Relaxed crystal structures

CaGe2 (P-3m1), relaxed in r2SCAN:
{"group": "P-3m1", "cell": {"a": 3.986, "c": 20.63}, "sites": [["Ca", "2c", 0, 0, 0.1198], ["Ca", "2d", "1/3", "2/3", 0.3733], ["Ge", "2c", 0, 0, 0.2729], ["Ge", "2d", "1/3", "2/3", 0.2197], ["Ge", "2d", "1/3", "2/3", 0.5266], ["Ge", "2d", "1/3", "2/3", 0.9751]]}

K2Ca3Ge8 (R-3m), relaxed in r2SCAN:
{"group": "R-3m", "cell": {"a": 6.431, "c": 35.62}, "sites": [["Ca", "3a", 0, 0, 0], ["Ca", "6c", 0, 0, 0.3603], ["K", "6c", 0, 0, 0.1255], ["Ge", "6c", 0, 0, 0.223], ["Ge", "18h", 0.8682, 0.1318, 0.2805]]}

K2Ca3Ge8 (C2/m), relaxed in r2SCAN:
{"group": "C2/m", "cell": {"a": 19.25, "b": 8.987, "c": 9.556, "beta": 126.04}, "sites": [["Ca", "2b", 0, 0.5, 0], ["Ca", "4e", 0.25, 0.25, 0], ["K", "4i", 0.1956, 0, 0.3795], ["Ge", "4i", 0.3632, 0, 0.0635], ["Ge", "4i", 0.2036, 0, 0.758], ["Ge", "8j", 0.3247, 0.1452, 0.7945]]}

Cs2Ca3Ge8 (R-3), relaxed in r2SCAN:
{"group": "R-3", "cell": {"a": 6.499, "c": 38.013}, "sites": [["Ca", "3a", 0, 0, 0], ["Ca", "6c", 0, 0, 0.3582], ["Cs", "6c", 0, 0, 0.1263], ["Ge", "6c", 0, 0, 0.2304], ["Ge", "18f", 0.8458, 0.1056, 0.2841]]}

K2Ca3Ge8 (P1), relaxed in r2SCAN:
{"group": "P1", "cell": {"a": 6.372, "b": 6.292, "c": 9.112, "alpha": 87.26, "beta": 88.23, "gamma": 91.63}, "sites": [["K", "1a", 0, 0, 0.52], ["K", "1a", 0.5807, 0.7539, 0.903], ["Ca", "1a", 0.0752, 0.5345, 0.2009], ["Ca", "1a", 0.5599, 0.1445, 0.2414], ["Ca", "1a", 0.0934, 0.5097, 0.7241], ["Ge", "1a", 0.288, 0.2506, -0.0324], ["Ge", "1a", 1.0635, 1.0273, 0.1565], ["Ge", "1a", 0.0817, 0.9345, 0.8879], ["Ge", "1a", 0.8685, 0.2443, 0.9656], ["Ge", "1a", 0.5009, 0.7755, 0.5324], ["Ge", "1a", 0.755, 0.4704, 0.4891], ["Ge", "1a", 0.5689, 0.6506, 0.2744], ["Ge", "1a", 0.3681, 0.4079, 0.4685]]}

K2Ca3Ge8 (P1), relaxed in r2SCAN:
{"group": "P1", "cell": {"a": 6.542, "b": 6.589, "c": 10.603, "alpha": 92.32, "beta": 86.02, "gamma": 123.83}, "sites": [["K", "1a", 0, 0, 0.04], ["K", "1a", 0.0389, 0.2174, 0.4718], ["Ca", "1a", 0.6494, 0.41, 0.2964], ["Ca", "1a", 0.283, 0.8731, 0.5774], ["Ca", "1a", 0.3325, 0.6695, 0.8841], ["Ge", "1a", 0.5365, 0.816, 0.3225], ["Ge", "1a", 0.1754, 0.8632, 0.2999], ["Ge", "1a", 0.501, 0.9912, 0.1213], ["Ge", "1a", 0.1943, 0.5378, 0.1766], ["Ge", "1a", 0.8517, 0.6004, 0.7966], ["Ge", "1a", 0.6879, 0.43, 0.5822], ["Ge", "1a", 0.7202, 0.1642, 0.7484], ["Ge", "1a", 0.3994, 0.2724, 0.7816]]}

Cs2Ca3Ge8 (C2/m), relaxed in r2SCAN:
{"group": "C2/m", "cell": {"a": 18.363, "b": 6.831, "c": 6.213, "beta": 96.32}, "sites": [["Cs", "4i", 0.4263, 0, 0.7015], ["Ca", "2a", 0, 0, 0], ["Ca", "4i", 0.2388, 0, 0.1729], ["Ge", "4i", 0.096, 0, 0.4796], ["Ge", "4i", 0.228, 0, 0.6655], ["Ge", "8j", 0.1273, 0.1945, 0.8207]]}

K2Ca3Ge8 (C2/m), relaxed in r2SCAN:
{"group": "C2/m", "cell": {"a": 18.409, "b": 6.499, "c": 6.151, "beta": 96.81}, "sites": [["K", "4i", 0.4114, 0, 0.6853], ["Ca", "2a", 0, 0, 0], ["Ca", "4i", 0.236, 0, 0.1776], ["Ge", "4i", 0.0947, 0, 0.4748], ["Ge", "4i", 0.226, 0, 0.6709], ["Ge", "8j", 0.1247, 0.2056, 0.8197]]}

K2Ca3Ge8 (Pm), relaxed in r2SCAN:
{"group": "Pm", "cell": {"a": 6.34, "b": 5.94, "c": 9.385, "beta": 92.23}, "sites": [["K", "1a", 0, 0, 0], ["K", "1b", 0.1931, 0.5, 0.4304], ["Ca", "1a", 0.4225, 0, 0.6909], ["Ca", "1a", 0.4642, 0, 0.2388], ["Ca", "1b", 0.8209, 0.5, 0.7624], ["Ge", "1a", 0.9236, 0, 0.6317], ["Ge", "1a", 0.9658, 0, 0.3645], ["Ge", "1b", 0.2305, 0.5, 0.0689], ["Ge", "1b", 0.2986, 0.5, 0.8011], ["Ge", "2c", 0.5421, 0.2859, 0.9762], ["Ge", "2c", 0.6945, 0.2714, 0.4708]]}

LiCa2AlGe2 (Pmc21), relaxed in r2SCAN:
{"group": "Pmc2_1", "cell": {"a": 4.306, "b": 8.102, "c": 7.306}, "sites": [["Ca", "2a", 0, 0.4348, 0.52], ["Ca", "2b", 0.5, 0.0638, 0.4925], ["Al", "2a", 0, 0.8223, 0.6459], ["Li", "2b", 0.5, 0.695, 0.3614], ["Ge", "2a", 0, 0.8691, 0.2839], ["Ge", "2b", 0.5, 0.6495, 0.7306]]}
